Relaxed point defects in TaHf2C3N3Zr3 (P2/m)

Each is one defect in a periodic cell, named by the atoms that it adds and removes. Nearby atoms may have rearranged, and its site needn't be the most stable one. Unless it was free, the lattice is the bulk crystal's, which may come from another functional.

One interstitial H atom (C6HHf4N6Ta2Zr6), relaxed in r2SCAN with the lattice free:
25
Lattice="-0.0008 6.4713 -0.0213 6.4927 16.1624 4.5589 9.7508 -0.0012 -0.0125" pbc="T T T"
C 1.572 1.611 -0.004
C 4.876 1.607 0.011
C 8.182 1.602 0.013
Hf 3.152 3.195 0.041
Hf 6.606 3.184 0.03
Ta 9.75 3.229 -0.016
C 1.575 4.847 0.004
C 8.176 4.845 -0.01
C 4.874 4.886 0.018
Hf 3.209 6.472 -0.005
Hf 6.542 6.467 -0.022
Ta 9.75 6.467 -0.032
Zr 11.336 8.107 2.201
N 6.51 9.682 2.303
N 9.738 9.704 2.266
N 12.991 9.695 2.282
Zr 4.894 11.301 2.314
Zr 8.127 11.309 2.29
Zr 11.347 11.329 2.278
N 6.505 12.924 2.288
N 9.732 12.927 2.256
N 13.004 12.926 2.268
Zr 4.888 14.534 2.275
Zr 8.128 14.533 2.271
H 11.374 20.099 3.944
